Relaxed surfaces of Sn4Se3S (Pm)

Miller indices refer to the conventional cell with roughly a = 4.6 Å, b = 4.1 Å, c = 11.7 Å, beta = 90.1°. A slab's termination, or an adsorbate's site, needn't be the most stable one. Unless it was free, the lattice is the bulk crystal's, which may come from another functional.

A (001) slab (1 S, 3 Se and 4 Sn atoms), relaxed in r2SCAN with the first 4 atoms held:
8
Lattice="4.0799 0 0 0 4.6819 0 0 0 22.9914" pbc="T T F"
S 2.04 2.99 9.713
Sn 0 4.659 10.099
Sn 2.04 1.232 12.792
Se 0 3.06 13.123
Sn 2.04 2.481 7.171
Se 0 0.627 7.433
Se 2.04 0.721 15.498
Sn 0 3.563 15.8

A (001) slab (1 S, 3 Se and 4 Sn atoms), relaxed in r2SCAN with the first 4 atoms held:
8
Lattice="4.0799 0 0 0 4.6819 0 0 0 23.1629" pbc="T T F"
Se 2.04 0.777 9.851
Sn 0 3.633 10.199
Sn 2.04 2.479 13.064
Se 0 0.635 13.334
Sn 2.04 1.277 7.182
Se 0 3.12 7.5
S 2.04 3 15.618
Sn 0 0 15.977
